Relaxed structures from a DFT study of the gas-phase reaction RuO4 + SiH(OSiH3)3 → RuO2(OSi(OSiH3)3)(OH); second reactant: a molecular model of a hydride, surface modeled: silica

They can include metastable forms and fragments. Learned potentials proposed many of the starting structures.

A free molecule (10 H, 7 O, 1 Ru and 4 Si atoms, singlet), relaxed in ωB97X-D3(BJ):
22
pbc="F F F"
Ru 1.062 0.098 2.28
O 2.764 0.815 2.356
H 2.971 1.128 1.456
O 1.145 -1.542 2.413
O 0.008 1.081 3.073
O 1.163 0.586 0.467
Si -0.082 0.146 -0.523
O -1.484 0.627 0.13
Si -2.643 -0.073 1.071
H -3.643 -0.754 0.213
H -3.293 0.992 1.867
H -2.009 -1.068 1.975
O -0.107 -1.463 -0.672
Si 0.947 -2.73 -0.726
H 0.948 -3.289 -2.1
H 0.494 -3.759 0.237
H 2.312 -2.26 -0.379
O 0.158 0.861 -1.945
Si -0.12 2.329 -2.64
H 0.221 3.412 -1.684
H 0.738 2.427 -3.844
H -1.548 2.437 -3.026
